Relaxed point defects in Cd4ZnS5 (R3m)

Each is one defect in a periodic cell, named by the atoms that it adds and removes. Nearby atoms may have rearranged, and its site needn't be the most stable one. Unless it was free, the lattice is the bulk crystal's, which may come from another functional.

Zn in place of one S atom (Cd28S34Zn8, charge +4), relaxed in r2SCAN:
70
Lattice="-8.156 -7.0633 0 2.039 -10.595 0 0 -2.3544 16.7909" pbc="T T T"
S -6.12 -17.727 2.54
S -4.016 -14.097 2.518
S -6.113 -10.574 2.489
S -2.057 -10.604 2.499
S -4.056 -7.078 2.513
S -0.051 -7.023 2.526
S -2.042 -3.532 2.519
Cd -6.112 -15.308 2.75
Cd -0.052 -11.785 3.349
Cd -4.046 -4.749 3.347
Cd 0.02 -4.658 3.342
Cd -4.106 -11.741 3.354
Cd -2.043 -8.285 3.364
Cd -6.069 -8.24 3.364
S -0.085 -11.839 5.938
S -4.025 -11.727 5.945
S -3.965 -4.741 5.936
S -0.014 -4.596 5.931
S -6.106 -8.31 5.957
S -2.111 -8.222 5.953
Zn -2.054 -13.034 6.619
Zn -4.082 -9.425 6.572
Zn -1.943 -5.86 6.622
Zn -0.069 -2.289 6.625
Zn -6.108 -12.185 6.731
Zn -0.658 -9.788 6.737
Zn -5.45 -6.269 6.731
Zn -6.109 -15.315 8.515
S -4.177 -16.439 8.884
S -6.118 -13.082 8.876
S -1.945 -12.87 8.919
S -4.069 -9.429 8.92
S 0.108 -9.358 8.885
S -2.166 -5.856 8.922
S 0.027 -2.485 8.924
Cd -6.138 -17.948 10.043
Cd -3.831 -14.009 10.028
Cd -2.149 -10.631 10.033
Cd -6.072 -10.466 10.031
Cd -4.009 -7.165 10.022
Cd -0.229 -6.906 10.031
Cd -2.04 -3.541 9.961
S -2.039 -3.521 12.432
S -6.11 -17.663 12.462
S -4.09 -14.118 12.45
S -6.11 -10.638 12.463
S -1.998 -10.567 12.468
S -4.142 -7.057 12.459
S -0.007 -7.08 12.452
Cd -6.118 -15.308 13.387
Cd -2.031 -15.287 13.373
Cd -4.035 -11.764 13.398
Cd 0.017 -11.789 13.423
Cd -6.141 -8.289 13.434
Cd -2.081 -8.207 13.392
Cd -0.029 -4.721 13.38
S -6.118 -15.328 15.887
S -2.011 -15.283 15.865
S -4.075 -11.774 15.885
S 0.02 -11.759 15.92
S -6.139 -8.24 15.928
S -2.08 -8.226 15.879
S 0.001 -4.751 15.871
Cd -4.032 -16.454 16.731
Cd -6.104 -12.97 16.74
Cd -0.047 -9.384 16.739
Cd -2.032 -12.938 16.753
Cd -4.093 -9.432 16.769
Cd -2.044 -5.886 16.78
Cd -0.005 -2.424 16.755

Zn in place of one S atom (Cd28S34Zn8, charge -2), loosely relaxed in r2SCAN:
70
Lattice="-8.156 -7.0633 0 2.039 -10.595 0 0 -2.3544 16.7909" pbc="T T T"
Cd -3.974 -13.991 0.08
Cd 0.085 -6.404 0.114
Cd -6.523 -11.071 0.191
S -6.106 -17.638 2.494
S -2.016 -10.603 2.494
S -4.063 -7.107 2.501
S -1.982 -3.556 2.5
S -0.027 -7.093 2.629
S -3.975 -14.171 2.667
S -6.095 -10.566 2.686
Cd -6.088 -15.293 3.427
Cd -4.035 -11.792 3.44
Cd 0.028 -11.787 3.379
Cd -2.059 -8.287 3.474
Cd -6.119 -8.191 3.464
Cd -3.976 -4.771 3.452
Cd 0.025 -4.739 3.502
S 0.02 -11.773 5.944
S -6.118 -15.311 5.996
S -4.054 -11.77 6.008
S -6.114 -8.24 6.018
S -2.057 -8.247 6.026
S -4.06 -4.715 6.004
S -0.006 -4.729 6.036
Zn -4.068 -16.482 6.632
Zn -6.095 -12.956 6.637
Zn -2.001 -12.948 6.623
Zn -0.002 -9.434 6.631
Zn 0.005 -2.375 6.625
Zn -4.073 -9.435 6.681
Zn -2.054 -5.885 6.667
S -4.072 -16.476 8.943
S -1.97 -12.909 8.938
S -0.026 -9.431 8.95
S 0.011 -2.415 8.935
S -6.108 -12.947 8.952
S -4.079 -9.424 9.007
S -2.098 -5.848 8.975
Cd -6.119 -17.703 9.775
Cd -4.018 -14.096 9.798
Cd -0.038 -7.045 9.787
Cd -6.113 -10.615 9.943
Cd -4.099 -7.064 9.934
Cd -2.042 -10.597 9.973
Cd -2.025 -3.514 9.972
S -6.129 -17.749 12.255
S -4.057 -14.119 12.281
S -0.129 -7.004 12.273
S -4.093 -7.046 12.446
S 0.002 -14.053 12.485
S -6.113 -10.594 12.457
S -2.1 -10.629 12.494
Cd -6.214 -15.316 13.156
Cd -2.072 -15.268 13.362
Cd -4.144 -11.874 13.446
Cd -6.153 -8.205 13.388
Cd -2.035 -8.246 13.387
Cd -0.008 -4.731 13.387
Cd 0.028 -11.672 13.454
Zn -5.851 -15.507 15.551
S -1.856 -15.161 15.876
S -2.248 -8.33 15.9
S -6.057 -8.224 15.905
S 0.033 -4.592 15.906
S -4.313 -12.121 15.964
S 0.019 -11.35 15.973
Cd -1.969 -12.775 16.709
Cd 1.976 -12.788 16.703
Cd -4.227 -9.718 16.723
Cd -1.979 -5.932 16.705

Zn in place of one S atom (Cd28S34Zn8, charge -4), loosely relaxed in r2SCAN:
70
Lattice="-8.156 -7.0633 0 2.039 -10.595 0 0 -2.3544 16.7909" pbc="T T T"
Cd -4.085 -7.081 0.013
Cd -4.422 -13.279 0.064
S 0.002 -7.018 2.406
S -6.125 -17.608 2.545
S -2.058 -10.582 2.487
S -6.128 -10.527 2.507
S -2.005 -3.513 2.53
S -4.033 -14.11 2.593
S -4.081 -7.042 2.567
Cd -6.138 -15.212 3.392
Cd -4.119 -11.739 3.43
Cd -0.018 -11.744 3.41
Cd -6.135 -8.225 3.449
Cd -1.978 -8.208 3.38
Cd 0.049 -4.719 3.421
Cd -4.048 -4.679 3.451
S -6.128 -15.316 5.969
S -4.076 -11.768 6
S -0.004 -11.773 5.976
S -6.122 -8.241 6.01
S -2.049 -8.247 5.969
S -4.077 -4.711 6.02
S -0.001 -4.72 5.985
Zn -4.087 -16.48 6.648
Zn -6.109 -12.971 6.629
Zn -4.067 -9.426 6.639
Zn -0.005 -9.422 6.625
Zn -2.035 -5.897 6.626
Zn -0.002 -2.368 6.622
Zn -2.038 -12.952 6.652
S -0.007 -2.381 8.949
S -4.107 -16.491 8.971
S -6.108 -13 8.954
S -2.057 -12.97 8.982
S -4.079 -9.439 8.971
S 0.007 -9.444 8.951
S -2.037 -5.908 8.953
Cd -6.127 -10.647 9.868
Cd -2.025 -10.612 9.912
Cd -4.092 -7.069 9.877
Cd 0.002 -7.097 9.931
Cd -2.046 -3.556 9.9
Cd -6.125 -17.702 9.97
Cd -4.085 -14.161 10.015
S -6.126 -10.679 12.383
S -2.046 -10.626 12.43
S -4.081 -7.096 12.392
S 0.034 -7.13 12.423
S -2.055 -3.565 12.422
S -6.116 -17.573 12.459
S -4.234 -14.225 12.518
Cd -2.115 -15.315 13.35
Cd -6.15 -8.308 13.268
Cd -4.069 -11.852 13.381
Cd 0.049 -11.781 13.369
Cd -2.024 -8.243 13.375
Cd -0.025 -4.794 13.384
Cd -6.239 -15.023 14.178
Zn -5.921 -17.324 15.488
S -6.118 -8.308 15.802
S -1.993 -15.429 15.861
S -4.11 -11.753 15.894
S -0.043 -11.769 15.896
S -2.078 -8.271 15.889
S 0.105 -4.712 15.905
Cd -6.079 -13.405 16.618
Cd 0.394 -8.76 16.586
Cd -2.076 -13.045 16.676
Cd -1.954 -5.905 16.745
Cd -0.033 -2.398 16.777

Zn in place of one S atom (Cd28S34Zn8, charge +3, atomic moments summing to 0.5 μB), relaxed in r2SCAN:
70
Lattice="-8.156 -7.0633 0 2.039 -10.595 0 0 -2.3544 16.7909" pbc="T T T"
Cd -2.042 -3.536 0.003
S -6.123 -17.729 2.538
S -4.013 -14.101 2.526
S -6.115 -10.579 2.503
S -2.052 -10.608 2.512
S -4.059 -7.078 2.522
S -0.052 -7.025 2.532
S -2.039 -3.536 2.535
Cd -6.111 -15.308 2.833
Cd -0.046 -11.789 3.395
Cd -4.103 -11.746 3.391
Cd -2.045 -8.286 3.402
Cd -6.074 -8.243 3.398
Cd -4.045 -4.752 3.396
Cd 0.021 -4.665 3.39
S -0.07 -11.838 5.97
S -4.032 -11.744 5.969
S -6.106 -8.307 5.974
S -2.106 -8.235 5.977
S -3.974 -4.743 5.971
S -0.011 -4.622 5.965
Zn -4.086 -9.437 6.623
Zn -2.05 -13.026 6.673
Zn -6.109 -12.308 6.75
Zn -1.953 -5.88 6.676
Zn -0.047 -2.307 6.668
Zn -0.567 -9.745 6.753
Zn -5.539 -6.226 6.755
Zn -6.114 -15.288 7.787
S -4.197 -16.412 8.915
S -6.122 -13.081 8.923
S 0.128 -9.344 8.913
S -1.984 -12.88 8.969
S -4.08 -9.422 8.953
S -2.13 -5.875 8.972
S 0.029 -2.434 8.964
Cd -2.039 -3.533 9.945
Cd -6.119 -17.832 10.006
Cd -3.928 -14.043 10.004
Cd -6.081 -10.579 9.983
Cd -2.06 -10.563 9.972
Cd -4.098 -7.107 9.971
Cd -0.15 -6.972 10.007
S -2.013 -10.572 12.443
S -4.127 -7.056 12.441
S -2.039 -3.522 12.435
S -6.116 -17.659 12.464
S -4.085 -14.121 12.46
S -6.115 -10.622 12.453
S -0.007 -7.075 12.462
Cd -6.118 -15.307 13.384
Cd -2.029 -15.295 13.364
Cd -4.049 -11.761 13.375
Cd 0.004 -11.781 13.395
Cd -6.133 -8.27 13.404
Cd -2.076 -8.219 13.37
Cd -0.021 -4.715 13.37
S -6.116 -15.324 15.897
S -2.01 -15.285 15.87
S -4.073 -11.773 15.879
S 0.016 -11.759 15.908
S -6.136 -8.241 15.914
S -2.078 -8.227 15.874
S 0 -4.748 15.875
Cd -4.032 -16.459 16.74
Cd -0.045 -9.388 16.744
Cd -6.103 -12.964 16.752
Cd -2.032 -12.938 16.762
Cd -4.093 -9.431 16.774
Cd -0.006 -2.414 16.753

Zn in place of one S atom (Cd28S34Zn8, charge -1, atomic moments summing to 0.5 μB), relaxed in r2SCAN:
70
Lattice="-8.156 -7.0633 0 2.039 -10.595 0 0 -2.3544 16.7909" pbc="T T T"
Cd -6.564 -11.025 0.184
Cd 0.078 -6.421 0.157
S -6.107 -17.637 2.502
S -2.02 -10.594 2.499
S -4.071 -7.088 2.51
S -1.999 -3.545 2.506
S -4.013 -14.146 2.556
S -0.032 -7.081 2.645
S -6.11 -10.569 2.665
Cd -6.09 -15.291 3.432
Cd -4.044 -11.784 3.436
Cd 0.023 -11.777 3.402
Cd -4.017 -4.74 3.443
Cd -2.068 -8.278 3.49
Cd -6.119 -8.198 3.471
Cd 0.011 -4.723 3.521
S -6.111 -15.308 5.992
S -4.059 -11.777 5.998
S 0.017 -11.768 5.959
S -6.113 -8.241 6.018
S -2.056 -8.245 6.034
S -4.062 -4.715 5.992
S -0.007 -4.722 6.047
Zn -4.067 -16.485 6.633
Zn -6.1 -12.956 6.643
Zn -2.005 -12.947 6.624
Zn -0.001 -9.426 6.638
Zn 0.005 -2.369 6.633
Zn -4.075 -9.437 6.677
Zn -2.046 -5.889 6.682
S -4.069 -16.477 8.948
S -1.976 -12.913 8.939
S 0.01 -2.406 8.945
S -6.121 -12.95 8.962
S -4.078 -9.428 9.003
S -0.025 -9.419 8.962
S -2.077 -5.861 8.999
Cd -6.122 -17.695 9.767
Cd -4.027 -14.094 9.777
Cd -0.026 -7.053 9.849
Cd -6.111 -10.613 9.929
Cd -4.095 -7.07 9.917
Cd -2.041 -10.598 9.958
Cd -2.028 -3.513 9.955
S -6.138 -17.77 12.267
S -4.017 -14.081 12.276
S -6.117 -10.6 12.45
S -0.043 -7.054 12.367
S -4.085 -7.048 12.442
S 0.004 -14.065 12.477
S -2.096 -10.621 12.489
Cd -6.067 -15.363 13.087
Cd -2.062 -15.276 13.343
Cd -4.139 -11.837 13.449
Cd 0.003 -11.697 13.45
Cd -6.143 -8.217 13.356
Cd -2.039 -8.248 13.384
Cd -0.009 -4.725 13.37
Zn -5.855 -15.498 15.559
S -1.894 -15.133 15.866
S -6.081 -8.279 15.88
S -2.225 -8.314 15.908
S -0.016 -4.605 15.894
S -4.331 -12.103 15.965
S 0.026 -11.348 15.968
Cd 1.947 -12.814 16.735
Cd -1.985 -12.738 16.732
Cd -2.022 -5.917 16.731
Cd -3.867 -16.474 16.781
Cd -4.2 -9.705 16.754

One interstitial Zn atom (Cd64S80Zn17, charge +2), relaxed in r2SCAN:
161
Lattice="-8.156 -14.1267 0 8.156 -14.1267 0 0 -9.4178 16.7909" pbc="T T T"
Cd 0.001 -28.25 0.008
Cd -6.112 -17.663 0.008
Cd 6.113 -17.663 0.007
S 0.001 -28.252 2.534
S -2.026 -24.715 2.516
S 2.028 -24.714 2.516
S -4.065 -21.185 2.516
S 0 -21.191 2.49
S 4.065 -21.185 2.516
S -6.114 -17.661 2.534
S -2.037 -17.674 2.516
S 2.038 -17.674 2.516
S 6.115 -17.661 2.534
S 0.001 -14.16 2.51
S -4.084 -14.132 2.518
S 4.086 -14.132 2.518
S -2.067 -10.58 2.51
S 2.069 -10.58 2.51
S 0 -7.056 2.518
Cd 0.001 -11.772 3.229
Cd 0.001 -25.898 3.441
Cd -2.027 -22.36 3.427
Cd 2.026 -22.36 3.427
Cd 0 -18.851 3.428
Cd -4.077 -18.836 3.441
Cd 4.077 -18.836 3.441
Cd -6.122 -15.307 3.443
Cd -2.056 -15.323 3.412
Cd 2.058 -15.323 3.411
Cd 6.123 -15.307 3.443
Cd -4.103 -11.778 3.412
Cd 4.104 -11.779 3.412
Cd -2.046 -8.216 3.412
Cd 2.046 -8.216 3.412
Cd 0 -4.702 3.442
S -0.004 -11.773 5.934
S 0.001 -25.901 5.989
S -2.039 -22.368 5.97
S 2.038 -22.368 5.97
S -4.077 -18.837 5.989
S 0 -18.837 5.971
S 4.078 -18.837 5.989
S -6.121 -15.307 5.989
S -2.053 -15.332 5.968
S 2.054 -15.332 5.968
S 6.123 -15.308 5.989
S -4.107 -11.772 5.968
S 4.108 -11.773 5.968
S -2.055 -8.217 5.968
S 2.055 -8.217 5.968
S 0 -4.704 5.989
Zn -2.188 -13.037 6.535
Zn 2.194 -13.041 6.539
Zn -0.001 -9.239 6.543
Zn 0.001 -30.608 6.634
Zn -2.009 -27.094 6.629
Zn 2.011 -27.094 6.629
Zn -4.062 -23.536 6.614
Zn 0 -23.543 6.628
Zn 4.062 -23.536 6.613
Zn -6.117 -19.98 6.627
Zn -2.037 -20.014 6.629
Zn 2.037 -20.014 6.629
Zn 6.117 -19.979 6.627
Zn -4.107 -16.498 6.629
Zn 0 -16.5 6.613
Zn 4.109 -16.499 6.629
Zn 0.001 -11.771 8.253
S -4.03 -23.52 8.939
S 4.032 -23.52 8.94
S 0.002 -16.537 8.939
S -1.952 -12.902 8.941
S 1.954 -12.902 8.942
S 0.001 -9.517 8.945
S 0.002 -30.61 8.955
S -2.053 -27.067 8.955
S 2.056 -27.066 8.955
S 0.001 -23.538 8.95
S -6.113 -20.034 8.952
S -2.03 -20.019 8.95
S 2.032 -20.019 8.95
S 6.115 -20.034 8.953
S -4.058 -16.476 8.954
S 4.061 -16.476 8.954
Cd 0.002 -28.253 9.858
Cd -2.007 -24.718 9.886
Cd 2.009 -24.718 9.886
Cd -4.058 -21.166 9.885
Cd 0.001 -21.191 9.88
Cd 4.059 -21.166 9.885
Cd -6.114 -17.66 9.857
Cd -2.049 -17.689 9.886
Cd 2.051 -17.69 9.886
Cd 6.117 -17.66 9.858
Cd -4.134 -14.161 9.909
Cd 4.137 -14.162 9.91
Cd 0.001 -6.994 9.911
Cd 0 -14.322 10.023
Cd -2.207 -10.5 10.024
Cd 2.208 -10.498 10.024
S 0.001 -28.251 12.384
S -2.037 -24.719 12.406
S 2.038 -24.719 12.406
S -4.074 -21.192 12.405
S 0.001 -21.191 12.404
S 4.075 -21.192 12.406
S -6.113 -17.662 12.383
S -2.036 -17.663 12.406
S 2.037 -17.663 12.406
S 6.115 -17.662 12.384
S -4.056 -14.116 12.41
S 4.058 -14.116 12.411
S 0.001 -7.09 12.412
S 0.001 -14.136 12.485
S -2.046 -10.593 12.486
S 2.047 -10.593 12.486
Cd 0.001 -32.958 13.306
Cd -2.034 -29.434 13.306
Cd 2.036 -29.434 13.306
Cd 0 -25.903 13.326
Cd -2.033 -22.364 13.334
Cd 2.034 -22.364 13.334
Cd -4.081 -18.834 13.326
Cd 0.001 -18.842 13.334
Cd 4.082 -18.834 13.326
Cd -4.043 -25.901 13.372
Cd 4.044 -25.901 13.372
Cd -6.1 -22.337 13.372
Cd 6.101 -22.337 13.372
Cd -2.056 -15.333 13.371
Cd 2.058 -15.334 13.372
Cd 0 -11.773 13.385
S 0.001 -32.965 15.832
S -2.038 -29.433 15.832
S 2.039 -29.433 15.832
S -4.072 -25.906 15.885
S 0 -25.914 15.851
S 4.073 -25.907 15.884
S -6.118 -22.363 15.884
S -2.037 -22.369 15.863
S 2.038 -22.369 15.863
S 6.12 -22.363 15.884
S -4.088 -18.832 15.85
S 0.001 -18.84 15.863
S 4.09 -18.831 15.851
S -2.045 -15.308 15.884
S 2.046 -15.308 15.884
S 0.001 -11.775 15.897
Cd 0.001 -30.61 16.746
Cd -2.029 -34.127 16.777
Cd 2.031 -34.127 16.777
Cd -4.061 -30.608 16.778
Cd 4.061 -30.609 16.777
Cd -2.031 -27.093 16.778
Cd 2.031 -27.093 16.778
Cd 0 -23.562 16.754
Cd -4.074 -23.544 16.778
Cd 4.075 -23.544 16.777
Cd -2.052 -20.006 16.754
Cd 2.054 -20.006 16.754
Cd 0 -16.487 16.777

One S vacancy (Cd64S79Zn16, charge +2), relaxed in r2SCAN:
159
Lattice="-8.156 -14.1267 0 8.156 -14.1267 0 0 -9.4178 16.7909" pbc="T T T"
Cd 0 -28.255 0.016
Cd -4.078 -14.116 0.001
Cd 4.081 -14.116 0.002
Cd -6.107 -10.607 0.002
Cd -2.034 -10.594 0.003
Cd 2.033 -10.594 0.003
Cd 6.106 -10.605 0
Cd -0.001 -7.072 0.003
Cd -2.026 -3.54 0
Cd 2.026 -3.538 0.002
S 0 -28.256 2.548
S -2.036 -24.734 2.536
S 2.034 -24.734 2.538
S -4.104 -21.206 2.527
S 4.102 -21.209 2.528
S -6.123 -17.653 2.537
S 6.125 -17.654 2.537
S -4.088 -14.127 2.537
S 0.002 -14.1 2.528
S 4.089 -14.128 2.537
S -2.04 -10.599 2.539
S 2.04 -10.598 2.539
S 0 -7.065 2.539
S -0.001 -21.272 2.551
S -2.106 -17.619 2.554
S 2.11 -17.622 2.552
Cd 0.002 -18.837 2.771
Cd -2.102 -22.393 3.445
Cd 2.097 -22.393 3.447
Cd -4.126 -18.877 3.445
Cd 4.13 -18.881 3.445
Cd -2.028 -15.237 3.448
Cd 2.03 -15.242 3.448
Cd -4.078 -11.773 3.448
Cd 4.077 -11.774 3.447
Cd 0.002 -4.712 3.448
Cd -0.002 -25.906 3.462
Cd -6.121 -15.302 3.461
Cd 6.122 -15.304 3.461
Cd 0 -11.746 3.474
Cd -2.016 -8.257 3.473
Cd 2.015 -8.256 3.473
S -0.001 -25.908 6.008
S -2.106 -22.457 6
S 2.099 -22.454 6.001
S -4.188 -18.848 5.999
S 4.189 -18.849 5.999
S -6.126 -15.302 6.007
S 6.125 -15.302 6.007
S -2.088 -15.206 6.001
S 2.085 -15.208 6.001
S -4.087 -11.776 6.001
S -0.003 -11.758 6.018
S 4.083 -11.781 6.001
S -2.024 -8.252 6.016
S 2.022 -8.253 6.016
S 0.001 -4.704 6.001
Zn 0.002 -30.606 6.683
Zn -2.036 -27.081 6.683
Zn 2.033 -27.078 6.684
Zn -4.151 -23.62 6.682
Zn -0.008 -23.612 6.714
Zn 4.149 -23.612 6.679
Zn -6.215 -20.045 6.684
Zn 6.216 -20.042 6.685
Zn 4.141 -16.452 6.712
Zn -4.139 -16.449 6.712
Zn -2.071 -12.854 6.688
Zn 2.06 -12.853 6.683
Zn -0.001 -9.421 6.68
Zn -2.699 -20.392 6.836
Zn 2.696 -20.391 6.835
Zn -0.001 -15.716 6.834
S 0.001 -30.608 8.994
S -2.038 -27.082 8.993
S 2.034 -27.079 8.994
S -0.003 -23.572 9.002
S -4.085 -23.541 8.998
S 4.081 -23.537 8.995
S -6.111 -20.025 8.999
S -2.036 -20.013 8.961
S 2.035 -20.01 8.96
S 6.114 -20.024 9
S -4.101 -16.469 9
S -0.002 -16.482 8.959
S 4.102 -16.472 9.001
S 2.027 -12.951 8.998
S -2.032 -12.948 9.002
S -0.001 -9.42 8.994
Cd -0.002 -28.256 9.916
Cd -2.063 -24.736 9.917
Cd 2.058 -24.731 9.915
Cd 0 -21.229 9.878
Cd -6.135 -17.673 9.916
Cd 6.138 -17.673 9.917
Cd -2.071 -17.639 9.878
Cd 2.069 -17.637 9.878
Cd -4.08 -14.104 9.916
Cd 4.074 -14.106 9.915
Cd -2.036 -10.587 9.914
Cd 2.03 -10.594 9.915
Cd 0.002 -7.073 9.913
Cd -4.086 -21.201 9.959
Cd 4.086 -21.195 9.958
Cd -0.004 -14.114 9.962
S -0.001 -28.256 12.443
S -2.034 -24.726 12.439
S 2.032 -24.724 12.438
S 0 -21.185 12.399
S -6.115 -17.655 12.438
S -2.034 -17.663 12.399
S 2.032 -17.662 12.399
S 6.117 -17.654 12.439
S -4.084 -14.132 12.439
S 4.081 -14.134 12.438
S -2.037 -10.593 12.434
S 2.035 -10.596 12.434
S 0.001 -7.069 12.433
S -4.073 -21.191 12.46
S 4.073 -21.188 12.459
S -0.002 -14.133 12.463
Cd 0.001 -32.968 13.338
Cd -4.083 -25.899 13.338
Cd 4.08 -25.896 13.337
Cd -4.071 -18.824 13.35
Cd -0.001 -18.836 13.341
Cd 4.071 -18.821 13.349
Cd -2.036 -29.429 13.366
Cd 2.034 -29.429 13.366
Cd -0.001 -25.905 13.366
Cd -6.122 -22.372 13.358
Cd -2.023 -22.37 13.351
Cd 2.024 -22.368 13.35
Cd 6.122 -22.369 13.358
Cd -2.05 -15.317 13.351
Cd 2.045 -15.316 13.351
Cd -0.002 -11.765 13.359
S 0 -33.001 15.869
S -2.03 -29.427 15.909
S 2.029 -29.429 15.908
S -4.107 -25.885 15.869
S 0.002 -25.913 15.908
S 4.109 -25.885 15.869
S -6.121 -22.374 15.884
S -2.036 -22.367 15.879
S 2.04 -22.366 15.879
S 6.122 -22.373 15.884
S -4.075 -18.842 15.878
S 0 -18.839 15.868
S 4.074 -18.839 15.878
S -2.038 -15.311 15.88
S 2.035 -15.309 15.88
S 0 -11.77 15.885
Cd -0.001 -30.668 16.76
Cd 2.089 -27.051 16.761
Cd -2.086 -27.048 16.762
Cd 0.002 -23.54 16.778
Cd -4.074 -16.489 16.777
Cd 4.072 -16.486 16.776

One interstitial Cd atom (Cd65S80Zn16, charge +2), relaxed in r2SCAN:
161
Lattice="-8.156 -14.1267 0 8.156 -14.1267 0 0 -9.4178 16.7909" pbc="T T T"
Cd -4.068 -21.182 0.003
Cd -6.115 -17.66 0.015
Cd -2.029 -17.656 0.044
Cd 6.116 -17.665 0.015
Cd 0.003 -14.132 0.048
Cd 4.071 -14.127 0.043
Cd 8.145 -14.131 0.003
Cd -2.036 -10.61 0.041
Cd -4.07 -7.082 0.003
Cd 0.006 -7.069 0.015
S -0.026 -28.26 2.539
S -2.022 -24.716 2.499
S 2.026 -24.717 2.498
S -4.059 -21.165 2.539
S 0.005 -21.212 2.498
S 4.1 -21.22 2.539
S 2.073 -17.724 2.509
S 6.124 -17.664 2.55
S -4.141 -14.124 2.512
S 2.08 -10.541 2.51
S 0.004 -7.065 2.55
S -6.115 -17.665 2.55
S -2.022 -17.626 2.588
S 0.006 -14.131 2.601
S 4.047 -14.135 2.587
S -2.012 -10.626 2.586
Cd 0.003 -25.899 3.418
Cd -2.032 -22.371 3.419
Cd 2.041 -22.372 3.42
Cd 0.017 -18.861 3.389
Cd 2.027 -15.393 3.416
Cd -2.099 -15.246 3.42
Cd -4.101 -11.772 3.389
Cd 4.093 -11.751 3.392
Cd 0.086 -11.747 3.416
Cd 4.112 -18.875 3.461
Cd -4.07 -18.819 3.46
Cd -6.157 -15.316 3.46
Cd 6.104 -15.314 3.456
Cd -2.021 -8.255 3.461
Cd 2.06 -8.198 3.462
Cd 0.004 -4.713 3.469
S 0.053 -19.126 5.948
S -4.348 -11.664 5.948
S -0.048 -25.885 5.978
S 2.057 -22.418 5.979
S -1.997 -22.328 5.98
S 4.118 -18.896 6.012
S -4.074 -18.824 6.018
S 2.036 -15.571 5.981
S -6.181 -15.301 6.011
S 6.115 -15.309 6.015
S -2.259 -15.158 5.985
S 0.232 -11.649 5.983
S 4.307 -11.586 5.95
S -2.025 -8.242 6.018
S 2.081 -8.179 6.012
S 0.006 -4.706 6.017
Zn -0.022 -30.625 6.675
Zn -1.975 -27.096 6.697
Zn 1.862 -27.081 6.672
Zn 0.002 -23.543 6.682
Zn 4.071 -23.477 6.701
Zn -3.987 -23.38 6.675
Zn 2.145 -20.166 6.672
Zn -2.083 -20.051 6.701
Zn -6.118 -19.973 6.676
Zn 6.156 -20.02 6.677
Zn 4.228 -16.592 6.714
Zn -4.245 -16.545 6.718
Zn 0.033 -9.23 6.715
Zn 0.589 -17.142 6.808
Cd 0.01 -14.13 6.773
Zn -2.886 -13.112 6.805
Zn 2.317 -12.109 6.812
S 0.007 -16.484 8.932
S 2.04 -12.951 8.931
S -2.039 -12.949 8.936
S -0.007 -30.604 8.994
S -2.028 -27.067 9
S 2.041 -27.083 8.986
S -4.08 -23.542 8.988
S 0.004 -23.546 8.986
S 4.069 -23.541 9.003
S -6.103 -20.006 8.994
S -2.029 -20.027 9.002
S 2.05 -20.012 8.986
S 6.126 -20.025 8.995
S -4.089 -16.467 9.012
S 4.077 -16.505 9.008
S 0.026 -9.414 9.009
Cd 0.006 -28.261 9.93
Cd -2.036 -24.705 9.917
Cd 2.029 -24.731 9.916
Cd -4.082 -21.19 9.931
Cd 0.02 -21.199 9.916
Cd 4.088 -21.182 9.932
Cd -6.137 -17.662 9.92
Cd -2.065 -17.68 9.887
Cd 6.136 -17.677 9.921
Cd 4.114 -14.144 9.883
Cd -2.038 -10.556 9.888
Cd 0.015 -7.044 9.92
Cd 2.058 -17.681 9.963
Cd -4.101 -14.129 9.964
Cd -0.001 -14.128 9.994
Cd 2.053 -10.574 9.965
S 0.001 -28.244 12.447
S -2.033 -24.722 12.439
S 2.037 -24.722 12.439
S -4.064 -21.198 12.448
S 0.003 -21.197 12.439
S 4.07 -21.199 12.449
S -6.104 -17.663 12.436
S -2.029 -17.65 12.407
S 6.116 -17.648 12.437
S 4.066 -14.126 12.404
S -2.032 -10.608 12.408
S -0.005 -7.074 12.436
S 2.022 -17.665 12.458
S -4.07 -14.11 12.459
S 0.001 -14.129 12.453
S 2.054 -10.612 12.459
Cd 0.001 -32.963 13.329
Cd 2.035 -29.435 13.345
Cd -6.115 -22.361 13.347
Cd 4.086 -18.839 13.345
Cd -2.046 -29.417 13.351
Cd -4.051 -25.914 13.371
Cd 0.002 -25.89 13.381
Cd 4.08 -25.871 13.37
Cd -2.028 -22.374 13.381
Cd 2.032 -22.374 13.381
Cd 6.112 -22.38 13.352
Cd -0.023 -18.852 13.371
Cd -4.061 -18.837 13.35
Cd -2.054 -15.321 13.376
Cd 2.063 -15.311 13.373
Cd -0.004 -11.752 13.375
S 0.002 -32.968 15.852
S 2.054 -29.451 15.87
S -2.039 -29.412 15.88
S -4.069 -25.918 15.894
S 0.006 -25.898 15.911
S 4.089 -25.891 15.894
S -6.133 -22.377 15.87
S -2.031 -22.38 15.911
S 2.034 -22.373 15.911
S 6.102 -22.386 15.881
S -4.055 -18.851 15.88
S -0.013 -18.84 15.894
S 4.088 -18.821 15.87
S -2.032 -15.31 15.892
S 2.039 -15.305 15.89
S 0 -11.783 15.891
Cd -0.002 -30.616 16.753
Cd 2.054 -27.098 16.761
Cd -4.095 -23.551 16.764
Cd -6.117 -20.013 16.753
Cd 2.051 -19.998 16.761
Cd 6.124 -20.018 16.755
